Relaxed surfaces of CsHf4O7N (P42/m)

Miller indices refer to the conventional cell with roughly a = 10.8 Å, c = 6.5 Å. A slab's termination, or an adsorbate's site, needn't be the most stable one. Unless it was free, the lattice is the bulk crystal's, which may come from another functional.

A (110) slab (8 Cs, 32 Hf, 8 N and 56 O atoms), relaxed in r2SCAN with the first 44 atoms held:
104
Lattice="6.5141 0 0 0 15.2849 0 0 0 31.6649" pbc="T T F"
O 0 0.396 12.994
O 3.257 0.39 13.044
O 0 5.375 12.998
N 3.257 5.396 12.991
O 1.645 8.061 12.993
O 4.869 8.061 12.993
O 1.656 13.071 13.038
O 4.858 13.071 13.038
O 1.601 2.795 13.619
O 4.913 2.795 13.619
N 0 10.484 13.586
O 3.257 10.477 13.565
Hf 0 3.867 14.422
Hf 3.257 3.885 14.362
Hf 1.596 11.5 14.403
Hf 4.918 11.5 14.403
O 1.612 4.803 15.414
O 4.902 4.803 15.414
O 3.257 12.446 15.437
O 0 12.496 15.443
Cs 1.629 0 15.832
Cs 4.886 0 15.832
Cs 0 7.642 15.832
Cs 3.257 7.642 15.832
O 0 2.789 16.222
O 3.257 2.839 16.228
O 1.612 10.481 16.251
O 4.902 10.481 16.251
Hf 0 11.418 17.243
Hf 1.596 3.785 17.262
Hf 4.918 3.785 17.262
Hf 3.257 11.4 17.303
O 1.601 12.49 18.046
O 4.913 12.49 18.046
N 0 4.801 18.079
O 3.257 4.808 18.1
O 1.656 2.214 18.627
O 4.858 2.214 18.627
O 3.257 14.895 18.621
O 1.645 7.224 18.671
O 4.869 7.224 18.671
O 0 9.91 18.667
N 3.257 9.889 18.674
O 0 14.889 18.671
Cs 3.238 0.219 8.443
Cs 5.036 7.786 8.441
O 3.272 10.917 8.458
O 1.645 3.017 8.58
O 4.868 3.034 8.575
O 6.478 10.427 8.634
Hf 0.002 3.571 9.58
Hf 1.572 11.226 9.556
Hf 4.921 11.304 9.608
Hf 3.255 3.653 9.677
O 4.937 4.902 10.332
N 0.022 12.509 10.26
O 1.572 4.862 10.357
O 3.254 12.411 10.515
N 3.26 2.234 11.034
O 6.512 2.251 11.041
O 3.272 7.256 10.988
O 4.849 9.846 10.976
O 1.664 9.862 11.001
O 1.661 14.865 11.047
O 4.856 14.859 11.045
O 6.504 7.255 11.052
Hf 0.004 13.787 11.832
Hf 1.663 6.184 11.9
Hf 4.86 6.166 11.948
Hf 3.256 13.795 11.952
Hf 1.663 1.379 12.097
Hf 4.853 1.374 12.098
Hf 3.255 9.015 12.102
Hf 0.005 9.078 12.113
Hf 6.51 6.216 19.548
Hf 3.259 6.264 19.564
Hf 1.668 13.909 19.567
Hf 4.844 13.904 19.568
Hf 1.661 9.12 19.718
Hf 3.259 1.467 19.763
Hf 6.51 1.52 19.773
Hf 4.843 9.102 19.767
O 1.633 0.427 20.618
O 4.879 0.421 20.615
O 0.01 8.038 20.617
O 0.002 13.047 20.644
N 3.254 13.032 20.605
O 1.657 5.439 20.687
O 4.859 5.423 20.663
O 3.242 8.021 20.674
O 3.266 2.92 21.116
O 1.615 10.379 21.34
O 4.897 10.419 21.317
N 6.495 2.736 21.422
Hf 6.513 11.64 22.035
Hf 1.596 3.977 22.051
Hf 4.937 4.055 22.102
Hf 3.26 11.716 22.051
O 0.036 4.846 23.026
O 1.584 12.262 23.089
O 4.932 12.28 23.083
O 3.241 4.381 23.196
Cs 1.52 7.484 23.22
Cs 6.492 15.108 23.234

A (101) slab (8 Cs, 32 Hf, 8 N and 56 O atoms), relaxed in r2SCAN with the first 39 atoms held:
104
Lattice="10.808 0 0 0 12.6193 0 0 0 28.5324" pbc="T T F"
Hf 9.101 9.968 12.312
N 4.983 3.497 12.409
O 2.247 3.591 12.352
Hf 7.021 3.582 12.358
O 9.081 3.085 12.657
O 3.542 6.251 12.683
Cs 0 5.885 12.871
O 7.266 5.547 13.107
O 1.696 8.65 13.106
O 5.805 8.264 13.339
Hf 1.737 1.847 13.403
Hf 3.732 8.213 13.37
O 8.521 8.205 13.374
Hf 3.687 4.441 13.703
Hf 1.666 10.707 13.73
O 7.707 10.737 13.769
O 10.397 10.613 13.856
O 3.692 10.213 14.046
O 9.011 0.759 14.059
Cs 5.404 0.416 14.266
O 1.797 0.072 14.473
O 7.116 3.237 14.486
O 0.411 2.837 14.676
O 3.101 2.714 14.763
Hf 9.143 2.744 14.803
Hf 7.121 9.009 14.829
Hf 9.071 11.603 15.129
O 2.287 5.246 15.158
O 5.003 5.186 15.194
Hf 7.076 5.238 15.163
O 9.112 4.8 15.426
O 3.542 7.904 15.425
Cs 0 7.566 15.661
O 7.266 7.2 15.85
O 1.728 10.365 15.875
N 5.825 9.954 16.123
Hf 1.707 3.482 16.221
Hf 3.787 9.869 16.175
O 8.561 9.859 16.18
O 8.189 7.064 8.275
O 9.055 10.098 8.601
O 7.399 0.136 8.682
O 0.352 12.24 9.183
Cs 0.4 3.883 9.306
Hf 9.196 11.999 9.289
Hf 7.296 5.768 9.48
Hf 8.955 8.437 9.526
O 2.232 1.808 9.733
Hf 7.047 1.785 9.696
O 5.116 1.905 9.73
O 9.178 1.524 9.991
O 3.435 4.615 10.001
O 2.051 7.299 9.989
O 7.365 3.84 10.117
N 5.835 6.651 10.468
Hf 3.735 6.416 10.639
Hf 1.517 0.219 10.652
Cs 5.37 11.136 10.728
Hf 3.676 2.747 10.841
O 8.559 6.476 10.792
O 10.41 8.835 10.981
O 7.692 9.039 10.957
Hf 1.691 8.997 11.107
N 8.954 11.698 11.276
O 3.731 8.614 11.412
N 1.863 10.961 11.638
O 7.094 1.537 11.702
O 0.371 1.125 12.039
Hf 9.13 1.051 11.952
Hf 7.092 7.322 12.048
O 3.072 1.054 12.082
Hf 3.713 6.138 16.447
O 10.44 12.304 16.542
Hf 1.677 12.396 16.529
O 7.738 12.409 16.492
N 8.923 2.498 16.937
O 3.705 11.906 16.86
O 7.075 4.843 17.143
N 1.85 1.746 17.26
Cs 5.52 2.289 17.31
Hf 9.11 4.46 17.42
O 3.145 4.399 17.583
O 0.413 4.586 17.606
Hf 7.123 10.706 17.686
O 2.242 6.94 17.806
Hf 9.268 0.609 17.886
Hf 7.084 7.047 17.879
N 4.982 6.808 18.053
O 7.366 8.845 18.548
O 3.451 9.617 18.514
O 8.754 6.157 18.567
O 1.64 11.967 18.564
O 5.687 11.582 18.82
O 8.564 11.648 18.835
Hf 3.758 11.665 18.853
Hf 1.894 4.988 18.992
Cs 10.465 9.582 18.96
Hf 3.543 7.656 19.068
Hf 1.572 1.404 19.21
O 10.428 1.262 19.378
O 3.393 0.69 19.975
O 1.903 3.313 19.981
O 2.786 6.261 20.297
Cs 4.338 2.954 21.408

A (100) slab (4 Cs, 16 Hf, 4 N and 28 O atoms), relaxed in r2SCAN:
52
Lattice="6.5141 0 0 0 10.808 0 0 0 27.188" pbc="T T F"
Cs 4.844 0.295 8.435
O 1.61 3.53 8.648
O 4.892 3.444 8.668
Hf 0.004 3.729 9.778
Hf 3.239 3.767 9.768
N 3.244 5.876 9.823
O 6.485 8.481 9.804
O 0.007 5.849 9.883
O 3.279 8.557 9.869
Hf 4.856 7.11 10.031
Hf 1.663 7.154 9.989
O 6.491 1.737 10.505
O 3.281 1.756 10.55
O 1.615 3.739 11.341
O 4.904 3.773 11.377
O 1.653 10.417 11.739
O 4.863 10.432 11.705
Hf 1.593 1.776 11.844
Hf 4.917 1.833 11.914
O 1.645 7.697 11.87
O 4.864 7.684 11.901
Hf 3.263 9.203 11.916
Hf 6.511 9.21 11.979
N 0.019 1.794 13.238
O 3.248 1.789 13.253
Cs 0 5.404 13.594
Cs 3.257 5.404 13.594
O 3.267 9.019 13.935
N 6.495 9.015 13.951
Hf 0.003 1.598 15.209
Hf 3.251 1.605 15.272
O 1.65 3.124 15.287
O 4.869 3.111 15.318
Hf 1.597 8.975 15.274
Hf 4.921 9.032 15.344
O 4.861 0.391 15.449
O 1.651 0.376 15.483
O 1.61 7.035 15.811
O 4.899 7.069 15.847
O 3.233 9.052 16.638
O 0.023 9.071 16.683
Hf 1.658 3.699 17.157
Hf 4.851 3.654 17.199
O 3.235 2.251 17.319
O 6.507 4.959 17.305
O 0.03 2.327 17.384
N 3.27 4.932 17.365
Hf 3.275 7.041 17.42
Hf 6.51 7.079 17.41
O 4.904 7.278 18.54
O 1.622 7.364 18.52
Cs 1.67 10.513 18.753
